Relaxed structures from a DFT study of the reaction C4H9S* + H2O → BuSH + OH* at a full inhibitor layer of butanethiol (bound by BuSH → C4H9S* + ½ H2; 6.1 per nm²) on bare Co(0001)

They can include metastable forms and reference structures, such as a clean host or a free molecule. Learned potentials proposed many of the starting structures, and made any amorphous part.

A slab (C36Co112H81S9, net moment 200.5 μB), relaxed in r2SCAN+rVV10 with the first 56 atoms held:
238
Lattice="13.0347 0 0 -6.5174 11.2884 0 0 0 30" pbc="T T F"
Co 3.724 0.537 6
Co 10.242 0.537 6
Co -0.466 1.344 6
Co 6.052 1.344 6
Co 1.862 2.15 6
Co 8.38 2.15 6
Co 4.19 2.957 6
Co 10.707 2.957 6
Co 0 3.763 6
Co 6.517 3.763 6
Co 2.328 4.569 6
Co 8.845 4.569 6
Co -1.862 5.375 6
Co 4.655 5.375 6
Co 0.465 6.182 6
Co 6.983 6.182 6
Co -3.724 6.988 6
Co 2.793 6.988 6
Co -1.397 7.794 6
Co 5.121 7.794 6
Co 0.931 8.601 6
Co 7.448 8.601 6
Co -3.259 9.407 6
Co 3.259 9.407 6
Co -0.931 10.213 6
Co 5.586 10.213 6
Co -5.121 11.02 6
Co 1.397 11.02 6
Co 5.121 0.269 8.001
Co 11.638 0.269 8.001
Co 0.931 1.075 8.001
Co 7.448 1.075 8.001
Co 3.259 1.881 8.001
Co 9.776 1.881 8.001
Co -0.931 2.688 8.001
Co 5.586 2.688 8.001
Co 1.397 3.494 8.001
Co 7.914 3.494 8.001
Co 3.724 4.3 8.001
Co 10.242 4.3 8.001
Co -0.465 5.107 8.001
Co 6.052 5.107 8.001
Co 1.862 5.913 8.001
Co 8.38 5.913 8.001
Co -2.328 6.719 8.001
Co 4.19 6.719 8.001
Co 0 7.526 8.001
Co 6.517 7.526 8.001
Co -4.19 8.332 8.001
Co 2.328 8.332 8.001
Co -1.862 9.138 8.001
Co 4.655 9.138 8.001
Co 0.466 9.945 8.001
Co 6.983 9.945 8.001
Co -3.724 10.751 8.001
Co 2.793 10.751 8.001
Co 10.731 2.952 10.049
Co 6.532 3.768 10.046
Co 8.84 4.584 10.048
Co 5.124 7.801 10.042
Co 3.735 0.548 10.089
Co 10.254 0.532 10.065
Co -0.455 1.341 10.092
Co 6.062 1.349 10.053
Co 1.88 2.15 10.065
Co 8.408 2.166 10.064
Co 4.195 2.975 10.072
Co 0.003 3.772 10.058
Co 2.33 4.576 10.076
Co -1.867 5.388 10.074
Co 4.664 5.384 10.058
Co 0.47 6.191 10.061
Co 6.988 6.197 10.075
Co -3.723 7.002 10.056
Co 2.785 6.999 10.067
Co -1.405 7.809 10.076
Co 0.916 8.602 10.062
Co 7.448 8.606 10.07
Co -3.257 9.403 10.07
Co 3.26 9.413 10.072
Co -0.928 10.232 10.065
Co 5.602 10.203 10.069
Co -5.113 11.024 10.066
Co 1.413 11.016 10.061
Co 7.469 1.08 11.932
Co 10.219 4.288 11.945
Co 5.174 0.291 12.036
Co 11.615 0.256 12.03
Co 1.002 1.073 12.023
Co 3.289 1.916 12.047
Co 9.834 1.883 12.026
Co -0.931 2.697 12.026
Co 5.609 2.684 11.993
Co 1.382 3.474 12.004
Co 7.935 3.497 12.03
Co 3.738 4.319 12.013
Co -0.44 5.105 11.997
Co 6.062 5.06 11.973
Co 1.847 5.921 12.027
Co 8.405 5.935 12.019
Co -2.369 6.732 12.017
Co 4.168 6.719 11.997
Co -0.058 7.508 12.037
Co 6.493 7.53 12.019
Co -4.233 8.349 12.028
Co 2.287 8.325 11.982
Co 4.617 9.095 12.002
Co -1.811 9.215 12.033
Co 0.478 9.923 12.022
Co 7.012 9.989 12.027
Co -3.71 10.76 12.008
Co 2.786 10.767 12.044
S 4.681 1.692 13.809
S 0.422 2.363 13.775
S 3.184 5.729 13.792
S 7.055 6.242 13.767
S -1.07 6.329 13.778
S -3.226 9.27 13.819
S 1.77 9.872 13.84
S 5.646 9.857 13.808
S 8.851 2.602 13.877
H 2.943 0.135 14.914
H 10.844 3.596 14.858
H 5.003 3.789 14.962
H 3.123 7.789 15.037
H 4.048 11.223 15.003
H 7.589 0.534 15.065
H 12.218 0.576 15.145
H 6.424 2.736 15.099
H 2.196 3.339 15.082
C 9.784 3.606 15.129
H 0.728 4.335 15.104
H 9.419 4.634 15.068
H -0.755 8.314 15.091
H -4.946 10.313 15.116
H -0.178 10.559 15.1
C 5.334 2.769 15.178
C 1.111 3.316 15.207
C 3.625 6.834 15.217
H 4.704 6.995 15.157
H 8.772 7.025 15.245
H 0.65 7.226 15.207
C -0.441 7.278 15.238
C -3.857 10.396 15.153
C 0.891 10.755 15.221
C 5.092 10.958 15.192
C 7.684 6.984 15.341
H 7.298 8.007 15.359
H -2.119 6.722 16.448
H 1.076 1.634 16.536
H 9.936 1.958 16.488
H 3.74 2.329 16.545
C 4.834 2.258 16.514
H -0.405 2.576 16.53
C 0.688 2.66 16.507
C 9.528 2.976 16.488
H 7.636 5.169 16.497
H -0.771 5.61 16.544
H 2.121 5.991 16.495
H 6.146 6.083 16.541
C 3.2 6.183 16.519
C 7.236 6.188 16.55
C -1.024 6.675 16.503
H 4.622 9.33 16.512
H 6.305 9.804 16.536
C -3.282 9.943 16.485
H -2.191 10.064 16.464
C 5.284 10.202 16.498
H 5.073 1.193 16.606
H 8.445 2.863 16.626
H 3.675 5.198 16.603
H -3.467 8.871 16.618
H 1.278 9.194 16.638
C 1.426 10.276 16.555
H 2.508 10.44 16.59
H -1.856 3.872 17.548
H 2.895 0.48 17.578
H 6.524 2.956 17.645
H 5.189 4.078 17.616
H 10.539 0.164 17.717
H 12.22 0.645 17.703
H 7.441 0.767 17.655
C 5.431 3.014 17.698
C 1.167 3.425 17.738
H 2.254 3.545 17.692
C 10.096 3.759 17.665
H 0.756 4.44 17.714
H 9.688 4.776 17.657
C 3.54 7.02 17.748
H 3.03 7.988 17.68
H -0.825 8.426 17.736
H -4.951 10.63 17.656
C -3.858 10.704 17.675
H -0.317 10.817 17.691
C 0.767 10.973 17.74
C 5.044 11.06 17.736
H 8.765 6.964 17.849
H 4.612 7.246 17.751
H 0.551 7.343 17.804
C -0.544 7.367 17.773
C 7.674 6.856 17.851
H 7.27 7.875 17.884
C 4.953 2.473 19.038
C 0.777 2.744 19.043
C 9.791 3.086 18.998
C -1.104 6.729 19.038
H -2.197 6.75 19.038
C -3.331 10.18 19.005
C 5.274 10.293 19.032
H 1.188 1.732 19.096
H 10.252 2.097 19.052
H 3.865 2.542 19.127
H -0.309 2.662 19.135
H 8.713 2.948 19.13
H 7.639 5.069 19.078
H 3.667 5.365 19.149
H -0.8 5.681 19.119
H 6.146 6.005 19.135
H 2.083 6.131 19.093
C 7.235 6.085 19.088
C 3.157 6.328 19.051
H -3.596 9.128 19.143
H 4.607 9.429 19.103
H 6.301 9.92 19.09
H -2.241 10.252 19.052
C 1.294 10.479 19.081
H 5.223 1.42 19.153
H 1.137 9.402 19.19
H 2.367 10.665 19.174
H 10.157 3.675 19.842
H -3.736 10.742 19.849
H 5.39 3.026 19.873
H 1.144 3.301 19.908
H 3.42 6.935 19.92
H -0.76 7.249 19.934
H 5.101 10.923 19.907
H 0.798 10.976 19.917
H 7.574 6.572 20.005

A slab (C36Co112H83OS9, net moment 200.7 μB), relaxed in r2SCAN+rVV10 with the first 56 atoms held:
241
Lattice="13.0347 0 0 -6.5174 11.2884 0 0 0 30" pbc="T T F"
Co 3.724 0.537 6
Co 10.242 0.537 6
Co -0.466 1.344 6
Co 6.052 1.344 6
Co 1.862 2.15 6
Co 8.38 2.15 6
Co 4.19 2.957 6
Co 10.707 2.957 6
Co 0 3.763 6
Co 6.517 3.763 6
Co 2.328 4.569 6
Co 8.845 4.569 6
Co -1.862 5.375 6
Co 4.655 5.375 6
Co 0.465 6.182 6
Co 6.983 6.182 6
Co -3.724 6.988 6
Co 2.793 6.988 6
Co -1.397 7.794 6
Co 5.121 7.794 6
Co 0.931 8.601 6
Co 7.448 8.601 6
Co -3.259 9.407 6
Co 3.259 9.407 6
Co -0.931 10.213 6
Co 5.586 10.213 6
Co -5.121 11.02 6
Co 1.397 11.02 6
Co 5.121 0.269 8.001
Co 11.638 0.269 8.001
Co 0.931 1.075 8.001
Co 7.448 1.075 8.001
Co 3.259 1.881 8.001
Co 9.776 1.881 8.001
Co -0.931 2.688 8.001
Co 5.586 2.688 8.001
Co 1.397 3.494 8.001
Co 7.914 3.494 8.001
Co 3.724 4.3 8.001
Co 10.242 4.3 8.001
Co -0.465 5.107 8.001
Co 6.052 5.107 8.001
Co 1.862 5.913 8.001
Co 8.38 5.913 8.001
Co -2.328 6.719 8.001
Co 4.19 6.719 8.001
Co 0 7.526 8.001
Co 6.517 7.526 8.001
Co -4.19 8.332 8.001
Co 2.328 8.332 8.001
Co -1.862 9.138 8.001
Co 4.655 9.138 8.001
Co 0.466 9.945 8.001
Co 6.983 9.945 8.001
Co -3.724 10.751 8.001
Co 2.793 10.751 8.001
Co 6.539 3.772 10.036
Co 4.665 5.385 10.047
Co 5.127 7.798 10.046
Co 3.734 0.549 10.073
Co 10.254 0.53 10.061
Co -0.463 1.34 10.082
Co 6.073 1.338 10.063
Co 1.887 2.152 10.082
Co 8.399 2.151 10.075
Co 4.197 2.963 10.056
Co 10.718 2.965 10.061
Co -0.001 3.768 10.058
Co 2.32 4.575 10.065
Co 8.855 4.582 10.062
Co -1.865 5.387 10.074
Co 0.472 6.19 10.063
Co 6.99 6.198 10.068
Co -3.721 7.008 10.05
Co 2.787 6.995 10.069
Co -1.399 7.811 10.072
Co 0.923 8.603 10.072
Co 7.451 8.608 10.072
Co -3.251 9.407 10.073
Co 3.262 9.407 10.072
Co -0.918 10.226 10.064
Co 5.602 10.2 10.07
Co -5.112 11.03 10.07
Co 1.411 11.016 10.076
Co 11.632 0.235 12.033
Co 5.112 0.293 12.008
Co 0.96 1.08 12.006
Co 7.487 1.1 12.023
Co 9.842 1.845 12.013
Co 3.296 1.905 12.04
Co -0.937 2.694 12.01
Co 5.614 2.715 11.969
Co 1.366 3.478 12.007
Co 7.918 3.515 11.997
Co 3.751 4.302 11.967
Co 10.203 4.285 12.037
Co -0.451 5.108 11.993
Co 6.052 5.086 11.964
Co 1.857 5.91 12.031
Co 8.41 5.954 12.01
Co -2.366 6.735 12
Co 4.165 6.704 12.001
Co -0.051 7.5 12.036
Co 6.502 7.534 12.021
Co 2.299 8.316 11.99
Co -4.223 8.358 12.034
Co 4.625 9.084 12.005
Co -1.805 9.213 12.034
Co 0.476 9.922 12.035
Co 7.025 9.99 12.028
Co -3.712 10.762 12.002
Co 2.792 10.766 12.042
S 6.092 1.442 13.765
S 0.31 2.521 13.849
S 9.323 3.086 13.77
S 3.185 5.608 13.805
S 7.066 6.244 13.77
S -1.08 6.336 13.773
S -3.142 9.206 13.837
S 1.858 9.762 13.806
S 5.693 9.833 13.808
H 2.294 2.004 14.297
O 3.26 2.163 14.252
H 3.347 3.134 14.258
H 5.441 3.545 14.822
H 3.513 0.094 14.883
H 3.263 7.679 15.022
H -4.65 10.708 14.983
H 12.202 0.585 15.116
C 6.045 2.693 15.143
H -1.864 3.791 15.121
H 4.816 6.823 15.103
H -0.561 8.307 15.055
C -3.584 10.487 15.101
H 4.101 11.065 15.131
H 7.079 3.04 15.21
H 1.701 3.994 15.199
C 3.734 6.708 15.201
H 8.783 7.081 15.216
C -0.415 7.242 15.249
C 5.18 10.91 15.223
H 8.08 0.31 15.305
C 0.697 3.589 15.329
C 10.098 3.767 15.301
H 0.009 4.434 15.293
H 0.657 7.026 15.275
C 7.703 6.979 15.343
H 0.158 10.523 15.333
H 9.741 4.797 15.383
H 7.267 7.981 15.398
C 1.25 10.552 15.371
H 4.477 1.872 16.334
H 10.208 1.946 16.436
C 5.544 2.084 16.438
H -2.196 7.057 16.426
H 1.146 1.836 16.485
H 8.661 2.759 16.549
C 9.742 2.935 16.521
H 7.815 5.152 16.475
H 6.258 5.938 16.545
H 2.238 5.962 16.549
C 3.327 6.089 16.524
C 7.335 6.134 16.546
C -1.137 6.785 16.505
H 5.083 9.208 16.531
H -2.173 9.769 16.546
C -3.255 9.944 16.482
H 6.648 9.987 16.483
C 5.57 10.19 16.505
H 6.04 1.124 16.615
C 0.576 2.768 16.595
H 3.747 5.077 16.59
H -1.108 5.692 16.573
H 1.478 8.829 16.628
H -3.734 8.969 16.622
C 1.788 9.878 16.614
H 2.881 9.876 16.593
H -0.468 2.469 16.732
H 5.343 3.98 17.447
H 3.282 0.575 17.459
C 5.78 2.995 17.639
C -3.684 10.877 17.609
H -4.769 11.027 17.561
H 2.144 3.722 17.706
C 3.765 6.901 17.74
H 4.849 7.049 17.709
H 3.324 7.9 17.686
H -0.596 8.47 17.729
H 12.25 0.647 17.751
H 6.855 3.17 17.755
C 1.077 3.51 17.831
C 10.168 3.611 17.822
H -1.785 3.776 17.812
H 8.814 6.994 17.847
H 0.524 7.126 17.823
C -0.543 7.377 17.778
C 5.234 10.963 17.775
H 4.159 11.175 17.798
H 8.136 0.341 17.854
H 0.583 4.488 17.899
H 9.719 4.61 17.868
C 7.732 6.819 17.851
H 7.267 7.811 17.888
H 0.198 10.608 17.866
C 1.295 10.581 17.878
H 4.123 2.329 18.874
C 5.211 2.425 18.932
C -1.234 6.887 19.043
H -2.297 7.143 19.034
C 5.644 10.214 19.037
C -3.298 10.336 18.979
H 5.618 1.43 19.134
H 1.337 1.748 19.067
H 10.263 1.829 19.057
H 8.703 2.648 19.105
C 0.854 2.728 19.118
C 9.784 2.811 19.06
H 7.829 5.045 19.103
H 3.811 5.24 19.14
H -1.158 5.801 19.138
H 6.267 5.859 19.135
C 7.346 6.026 19.093
H 2.286 6.123 19.127
C 3.371 6.238 19.054
H 5.166 9.231 19.085
H 6.725 10.053 19.061
H -2.215 10.198 19.052
H 1.43 8.886 19.227
H -3.765 9.364 19.161
C 1.772 9.922 19.166
H 2.862 9.912 19.225
H -0.211 2.56 19.3
H 5.444 3.063 19.788
H -3.601 11.01 19.783
H 3.702 6.826 19.914
H -0.794 7.334 19.937
H 5.37 10.765 19.939
H 1.262 3.257 19.982
H 10.08 3.326 19.977
H 7.638 6.55 20.006
H 1.397 10.451 20.044

A slab (C36Co112H83OS9, net moment 200.7 μB), relaxed in r2SCAN+rVV10 with the first 56 atoms held:
241
Lattice="13.0347 0 0 -6.5174 11.2884 0 0 0 30" pbc="T T F"
Co 3.724 0.537 6
Co 10.242 0.537 6
Co -0.466 1.344 6
Co 6.052 1.344 6
Co 1.862 2.15 6
Co 8.38 2.15 6
Co 4.19 2.957 6
Co 10.707 2.957 6
Co 0 3.763 6
Co 6.517 3.763 6
Co 2.328 4.569 6
Co 8.845 4.569 6
Co -1.862 5.375 6
Co 4.655 5.375 6
Co 0.465 6.182 6
Co 6.983 6.182 6
Co -3.724 6.988 6
Co 2.793 6.988 6
Co -1.397 7.794 6
Co 5.121 7.794 6
Co 0.931 8.601 6
Co 7.448 8.601 6
Co -3.259 9.407 6
Co 3.259 9.407 6
Co -0.931 10.213 6
Co 5.586 10.213 6
Co -5.121 11.02 6
Co 1.397 11.02 6
Co 5.121 0.269 8.001
Co 11.638 0.269 8.001
Co 0.931 1.075 8.001
Co 7.448 1.075 8.001
Co 3.259 1.881 8.001
Co 9.776 1.881 8.001
Co -0.931 2.688 8.001
Co 5.586 2.688 8.001
Co 1.397 3.494 8.001
Co 7.914 3.494 8.001
Co 3.724 4.3 8.001
Co 10.242 4.3 8.001
Co -0.465 5.107 8.001
Co 6.052 5.107 8.001
Co 1.862 5.913 8.001
Co 8.38 5.913 8.001
Co -2.328 6.719 8.001
Co 4.19 6.719 8.001
Co 0 7.526 8.001
Co 6.517 7.526 8.001
Co -4.19 8.332 8.001
Co 2.328 8.332 8.001
Co -1.862 9.138 8.001
Co 4.655 9.138 8.001
Co 0.466 9.945 8.001
Co 6.983 9.945 8.001
Co -3.724 10.751 8.001
Co 2.793 10.751 8.001
Co 6.535 3.772 10.042
Co -3.718 7.005 10.05
Co 5.128 7.796 10.047
Co 10.255 0.529 10.059
Co 3.731 0.551 10.075
Co -0.462 1.338 10.086
Co 6.073 1.344 10.063
Co 1.879 2.149 10.077
Co 8.398 2.15 10.076
Co 4.196 2.961 10.061
Co 10.717 2.964 10.054
Co -0.003 3.769 10.056
Co 2.323 4.575 10.063
Co 8.852 4.581 10.059
Co -1.864 5.388 10.07
Co 4.665 5.384 10.051
Co 0.473 6.193 10.061
Co 6.991 6.197 10.071
Co 2.789 6.996 10.069
Co -1.397 7.813 10.073
Co 0.925 8.606 10.072
Co 7.45 8.605 10.071
Co -3.252 9.406 10.069
Co 3.263 9.406 10.071
Co -0.917 10.23 10.063
Co 5.602 10.198 10.071
Co -5.114 11.026 10.069
Co 1.413 11.02 10.078
Co 11.629 0.231 12.033
Co 5.124 0.3 11.994
Co 0.958 1.072 12.021
Co 7.474 1.1 12.026
Co 9.842 1.842 12.008
Co 3.27 1.903 12.037
Co -0.943 2.698 12.009
Co 5.616 2.709 11.982
Co 1.37 3.48 12.002
Co 7.923 3.514 11.999
Co 3.752 4.296 11.974
Co 10.209 4.291 12.021
Co -0.446 5.107 11.989
Co 6.052 5.091 11.967
Co 1.858 5.909 12.029
Co 8.415 5.954 12.012
Co -2.359 6.738 12.002
Co 4.164 6.703 12.006
Co -0.047 7.504 12.037
Co 6.503 7.525 12.03
Co 2.301 8.316 11.989
Co -4.222 8.352 12.025
Co 4.628 9.079 12.004
Co -1.799 9.222 12.028
Co 0.476 9.929 12.038
Co 7.022 9.982 12.03
Co -3.708 10.764 12.002
Co 2.79 10.765 12.042
S 0.364 2.455 13.775
S 9.372 3.106 13.759
S 3.185 5.597 13.799
S 7.1 6.247 13.794
S -1.061 6.343 13.766
S -3.167 9.21 13.812
S 1.847 9.756 13.801
S 5.669 9.852 13.81
S 6.177 1.574 13.856
H 4.191 1.713 14.312
O 3.289 2.106 14.287
H 3.451 3.067 14.267
H 2.734 0.115 14.749
H 5.494 3.65 14.936
H 3.302 7.658 15.03
H 12.143 0.609 15.104
H -1.805 3.764 15.121
H 4.826 6.751 15.134
H -0.643 8.303 15.096
C -3.815 10.375 15.098
H 4.048 11.079 15.103
C 6.199 2.86 15.212
H 7.197 3.299 15.182
H 1.836 3.774 15.173
H 0.179 4.349 15.231
C 3.739 6.671 15.211
H 8.709 7.349 15.184
H -4.865 10.096 15.21
C 5.126 10.933 15.214
H 8.166 0.289 15.331
C 0.803 3.453 15.274
C 10.154 3.766 15.295
H 0.648 7.089 15.272
C 7.652 7.116 15.33
C -0.435 7.243 15.259
H 0.194 10.575 15.347
H 9.821 4.805 15.367
H 7.09 8.053 15.361
C 1.285 10.548 15.382
H -1.982 10.445 16.22
H 1.083 1.664 16.416
H 10.202 1.947 16.438
H -2.199 6.874 16.421
C -3.032 10.169 16.382
H 4.859 1.783 16.503
C 5.863 2.224 16.547
C 0.595 2.638 16.533
H 8.681 2.808 16.542
C 9.766 2.95 16.516
H 8.017 5.369 16.533
H 2.197 5.967 16.533
C 3.29 6.057 16.523
C -1.117 6.712 16.508
H 5.041 9.236 16.533
H 6.582 10.059 16.52
C 5.501 10.232 16.512
H 3.672 5.03 16.585
H -0.978 5.628 16.57
H 6.371 5.952 16.606
C 7.414 6.283 16.572
H 1.432 8.795 16.611
H -3.034 9.101 16.637
C 1.791 9.828 16.613
H 2.883 9.774 16.589
H 6.552 1.397 16.741
H -0.473 2.437 16.662
H 3.031 0.748 17.355
H 5.273 4.064 17.503
H -4.675 10.781 17.626
C -3.597 10.964 17.554
H 12.092 0.705 17.742
C 5.927 3.211 17.709
H 2.232 3.46 17.65
C 3.747 6.844 17.748
H 4.836 6.962 17.72
H 3.334 7.855 17.702
H -0.749 8.443 17.734
C 1.149 3.338 17.77
H 6.938 3.624 17.78
C 10.208 3.619 17.816
H -1.738 3.735 17.818
H 0.74 4.355 17.832
H 9.804 4.637 17.846
C 7.743 7.075 17.836
H 0.488 7.205 17.842
H -4.242 7.389 17.799
C -0.596 7.359 17.786
H 7.154 8 17.836
C 5.12 11 17.771
H 4.038 11.162 17.79
H 8.228 0.275 17.883
C 1.33 10.534 17.888
H 0.237 10.62 17.867
H -1.854 10.785 18.835
C -2.93 10.601 18.874
H 1.247 1.568 19.02
H 4.501 2.216 19.007
C 5.535 2.572 19.034
C -1.249 6.803 19.044
H -2.335 6.93 19.015
C 5.561 10.282 19.041
H 10.201 1.847 19.071
C 0.856 2.588 19.063
H 8.682 2.742 19.087
C 9.77 2.851 19.056
H 3.76 5.177 19.14
H 2.247 6.08 19.119
C 3.334 6.181 19.056
C 7.48 6.301 19.122
H 5.145 9.271 19.088
H -3.076 9.541 19.102
H 6.649 10.187 19.079
H -0.219 2.519 19.246
H 8.09 5.396 19.173
H -1.049 5.733 19.151
H 6.433 5.993 19.186
H 1.366 8.82 19.221
C 1.762 9.836 19.17
H 2.85 9.769 19.238
H 6.172 1.711 19.258
H -3.334 11.181 19.707
H 1.309 3.085 19.924
H 5.625 3.279 19.863
H 3.667 6.76 19.92
H -0.879 7.305 19.941
H 5.243 10.818 19.938
H 10.079 3.361 19.972
H 7.705 6.905 20.003
H 1.408 10.376 20.052

A slab (C36Co112H81S9, net moment 200.5 μB), relaxed in r2SCAN+rVV10 with the first 56 atoms held:
238
Lattice="13.0347 0 0 -6.5174 11.2884 0 0 0 30" pbc="T T F"
Co 3.724 0.537 6
Co 10.242 0.537 6
Co -0.466 1.344 6
Co 6.052 1.344 6
Co 1.862 2.15 6
Co 8.38 2.15 6
Co 4.19 2.957 6
Co 10.707 2.957 6
Co 0 3.763 6
Co 6.517 3.763 6
Co 2.328 4.569 6
Co 8.845 4.569 6
Co -1.862 5.375 6
Co 4.655 5.375 6
Co 0.465 6.182 6
Co 6.983 6.182 6
Co -3.724 6.988 6
Co 2.793 6.988 6
Co -1.397 7.794 6
Co 5.121 7.794 6
Co 0.931 8.601 6
Co 7.448 8.601 6
Co -3.259 9.407 6
Co 3.259 9.407 6
Co -0.931 10.213 6
Co 5.586 10.213 6
Co -5.121 11.02 6
Co 1.397 11.02 6
Co 5.121 0.269 8.001
Co 11.638 0.269 8.001
Co 0.931 1.075 8.001
Co 7.448 1.075 8.001
Co 3.259 1.881 8.001
Co 9.776 1.881 8.001
Co -0.931 2.688 8.001
Co 5.586 2.688 8.001
Co 1.397 3.494 8.001
Co 7.914 3.494 8.001
Co 3.724 4.3 8.001
Co 10.242 4.3 8.001
Co -0.465 5.107 8.001
Co 6.052 5.107 8.001
Co 1.862 5.913 8.001
Co 8.38 5.913 8.001
Co -2.328 6.719 8.001
Co 4.19 6.719 8.001
Co 0 7.526 8.001
Co 6.517 7.526 8.001
Co -4.19 8.332 8.001
Co 2.328 8.332 8.001
Co -1.862 9.138 8.001
Co 4.655 9.138 8.001
Co 0.466 9.945 8.001
Co 6.983 9.945 8.001
Co -3.724 10.751 8.001
Co 2.793 10.751 8.001
Co 10.731 2.952 10.049
Co 6.533 3.769 10.046
Co 8.841 4.585 10.048
Co 5.123 7.802 10.042
Co 3.734 0.548 10.088
Co 10.254 0.532 10.065
Co -0.455 1.342 10.093
Co 6.062 1.35 10.052
Co 1.879 2.151 10.065
Co 8.408 2.167 10.065
Co 4.194 2.975 10.072
Co 0.002 3.773 10.058
Co 2.328 4.577 10.075
Co -1.867 5.388 10.076
Co 4.663 5.385 10.058
Co 0.469 6.192 10.062
Co 6.987 6.198 10.074
Co -3.723 7.003 10.056
Co 2.785 6.999 10.068
Co -1.406 7.81 10.076
Co 0.917 8.603 10.062
Co 7.447 8.607 10.069
Co -3.257 9.404 10.07
Co 3.259 9.413 10.072
Co -0.929 10.232 10.064
Co 5.602 10.204 10.069
Co -5.113 11.024 10.066
Co 1.413 11.016 10.061
Co 7.47 1.081 11.933
Co 10.218 4.288 11.946
Co 5.174 0.291 12.033
Co 11.614 0.257 12.031
Co 1.001 1.074 12.023
Co 3.288 1.916 12.047
Co 9.834 1.884 12.027
Co -0.93 2.697 12.027
Co 5.609 2.685 11.992
Co 1.383 3.475 12.004
Co 7.934 3.498 12.03
Co 3.737 4.319 12.009
Co -0.44 5.106 12
Co 6.06 5.062 11.973
Co 1.847 5.921 12.028
Co 8.406 5.937 12.019
Co -2.369 6.733 12.018
Co 4.168 6.72 11.999
Co -0.059 7.508 12.036
Co 6.493 7.531 12.018
Co -4.234 8.35 12.028
Co 2.287 8.326 11.981
Co 4.617 9.096 12.002
Co -1.812 9.215 12.033
Co 0.477 9.923 12.021
Co 7.012 9.99 12.027
Co -3.711 10.76 12.009
Co 2.786 10.767 12.044
S 4.68 1.692 13.806
S 0.422 2.362 13.776
S 3.183 5.734 13.794
S 7.051 6.241 13.763
S -1.069 6.328 13.781
S -3.225 9.265 13.819
S 1.766 9.877 13.837
S 5.641 9.866 13.808
S 8.853 2.609 13.879
H 2.951 0.129 14.917
H 10.847 3.603 14.855
H 5.008 3.79 14.953
H 3.095 7.794 15.039
H 4.027 11.205 15.009
H 7.62 0.543 15.075
H 12.184 0.594 15.136
H 6.422 2.729 15.103
H 2.199 3.339 15.078
C 9.789 3.615 15.127
H 0.73 4.332 15.108
H 9.425 4.645 15.064
H -0.748 8.315 15.094
H -4.939 10.308 15.121
H -0.172 10.593 15.099
C 5.332 2.77 15.175
C 1.114 3.313 15.208
C 3.607 6.845 15.221
H 4.685 7.018 15.163
H 0.667 7.239 15.185
C -0.424 7.281 15.235
C -3.849 10.39 15.156
C 0.901 10.767 15.223
C 5.078 10.963 15.192
C 7.663 6.988 15.341
H 8.75 7.042 15.25
H 7.264 8.007 15.361
H 1.085 1.629 16.534
H 9.938 1.971 16.492
H 3.726 2.339 16.529
C 4.819 2.264 16.508
H -0.394 2.572 16.536
C 0.698 2.655 16.509
C 9.538 2.992 16.491
H 7.63 5.169 16.491
H -0.711 5.611 16.546
H 2.109 6.003 16.506
H 6.13 6.066 16.533
C 3.188 6.192 16.524
C 7.219 6.183 16.546
H -2.079 6.698 16.46
C -0.984 6.671 16.506
H 4.66 9.324 16.514
C -3.27 9.934 16.484
H 6.329 9.852 16.536
H -2.179 10.052 16.459
C 5.295 10.217 16.499
H 5.054 1.198 16.606
H 8.455 2.889 16.64
H 3.662 5.207 16.603
H -3.457 8.862 16.616
H 1.247 9.192 16.635
C 1.424 10.27 16.555
H 2.51 10.404 16.591
H -1.827 3.892 17.515
H 2.913 0.469 17.579
H 6.503 2.97 17.642
H 5.161 4.083 17.613
H 10.511 0.135 17.72
H 12.175 0.672 17.705
H 7.478 0.772 17.655
C 5.41 3.02 17.694
C 1.183 3.417 17.739
H 2.27 3.536 17.69
C 10.128 3.777 17.656
H 0.773 4.433 17.719
H 9.719 4.794 17.653
H 4.611 7.255 17.741
H 3.027 7.995 17.691
H -0.798 8.428 17.733
H -4.933 10.62 17.664
C -3.839 10.693 17.678
H -0.305 10.849 17.693
C 0.782 10.982 17.742
C 5.029 11.066 17.737
C 3.539 7.027 17.752
H 8.738 6.966 17.85
C -0.511 7.371 17.775
H 0.584 7.353 17.811
C 7.647 6.85 17.85
H 7.237 7.867 17.886
H 10.325 2.123 19.047
C 4.936 2.474 19.034
C 0.797 2.735 19.045
C 9.856 3.109 18.998
C -1.075 6.736 19.039
H -2.168 6.758 19.034
C -3.306 10.169 19.005
H -2.215 10.242 19.047
C 5.287 10.304 19.031
H 5.217 1.424 19.147
H 1.207 1.722 19.094
H 3.848 2.534 19.124
H -0.289 2.655 19.142
H 7.62 5.057 19.069
H 3.689 5.37 19.148
H -0.771 5.689 19.123
H 6.123 5.986 19.129
H 2.102 6.134 19.116
C 7.212 6.071 19.083
C 3.176 6.332 19.058
H -3.569 9.116 19.144
H 4.658 9.413 19.097
H 6.329 9.976 19.092
C 1.299 10.477 19.083
H 8.783 2.966 19.157
H 1.104 9.407 19.2
H 2.377 10.626 19.17
H 10.239 3.704 19.83
H 5.371 3.029 19.869
H 1.168 3.29 19.909
H 3.45 6.938 19.924
H -0.736 7.258 19.936
H -3.708 10.73 19.851
H 5.085 10.923 19.909
H 0.823 10.997 19.917
H 7.548 6.554 20.004
